Relaxed point defects in BeCN2 (I-4m2)

Each is one defect in a periodic cell, named by the atoms that it adds and removes. Nearby atoms may have rearranged, and its site needn't be the most stable one. Unless it was free, the lattice is the bulk crystal's, which may come from another functional.

One Be vacancy (Be23C24N48, net moment 2 μB), relaxed in r2SCAN:
95
Lattice="0 -5.9402 -8.5706 0 5.9402 -8.5706 8.9103 5.9402 0" pbc="T T T"
N 2.992 1.483 -16.218
N 5.918 4.458 -16.218
C 2.984 1.48 -14.999
C 5.927 4.46 -14.999
N 2.982 1.476 -13.778
N 5.929 4.465 -13.778
N 0 -1.326 -13.694
N 0 1.326 -13.694
Be 4.474 1.486 -12.854
Be 4.436 4.454 -12.854
Be 1.51 -1.45 -12.842
Be 1.51 1.45 -12.842
Be 7.4 4.49 -12.842
Be 7.4 7.39 -12.842
N 1.479 2.966 -11.963
N 7.432 2.974 -11.963
N 1.554 0 -11.907
N 4.512 0 -11.925
N 4.455 2.97 -11.933
N 4.398 5.94 -11.925
N 7.356 5.94 -11.907
C 1.49 -2.973 -10.743
C 1.51 0 -10.692
C 4.423 0 -10.705
C 1.49 2.973 -10.743
C 4.455 2.97 -10.712
C 7.421 2.967 -10.743
C 4.487 5.94 -10.705
C 7.401 5.94 -10.692
C 7.421 8.913 -10.743
N 7.065 0 -9.695
N 1.845 5.94 -9.695
N 1.494 -2.972 -9.524
N 1.474 0 -9.478
N 4.361 0 -9.491
N 1.494 2.972 -9.524
N 4.455 2.97 -9.493
N 7.416 2.969 -9.524
N 4.55 5.94 -9.491
N 7.436 5.94 -9.478
N 7.416 8.912 -9.524
Be 2.965 -2.98 -8.579
Be 0 -2.943 -8.64
Be 0 0 -8.608
Be 2.928 0 -8.553
Be 5.866 0 -8.555
Be 0 2.943 -8.64
Be 2.965 2.98 -8.579
Be 5.946 2.96 -8.579
Be 3.044 5.94 -8.555
Be 5.982 5.94 -8.553
Be 5.946 8.92 -8.579
N 2.945 -1.495 -7.651
N 0 -1.449 -7.72
N 0 1.449 -7.72
N 2.945 1.495 -7.651
N 5.965 4.445 -7.651
N 5.965 7.435 -7.651
N 5.918 1.483 -7.648
N 2.992 4.458 -7.648
N 0 -4.158 -7.515
N 0 4.158 -7.515
C 0 -1.505 -6.51
C 0 1.505 -6.51
C 0 -4.389 -6.358
C 2.959 -1.495 -6.432
C 2.959 1.495 -6.432
C 5.927 1.48 -6.428
C 0 4.389 -6.358
C 5.952 4.445 -6.432
C 2.984 4.46 -6.428
C 5.952 7.435 -6.432
N 0 -1.591 -5.293
N 0 1.591 -5.293
N 2.964 -1.492 -5.212
N 2.964 1.492 -5.212
N 5.929 1.476 -5.207
N 5.947 4.448 -5.212
N 2.982 4.465 -5.207
N 5.947 7.432 -5.212
Be 1.446 -1.517 -4.345
Be 1.446 1.517 -4.345
Be 4.436 1.486 -4.283
Be 7.464 4.423 -4.345
Be 4.474 4.454 -4.283
Be 7.464 7.457 -4.345
N 1.322 0 -3.504
N 7.588 5.94 -3.504
N 1.479 2.974 -3.393
N 4.455 2.97 -3.363
N 7.432 2.966 -3.393
C 1.583 0 -2.274
C 7.327 5.94 -2.274
C 4.455 2.97 -2.142
N 4.455 2.97 -0.922
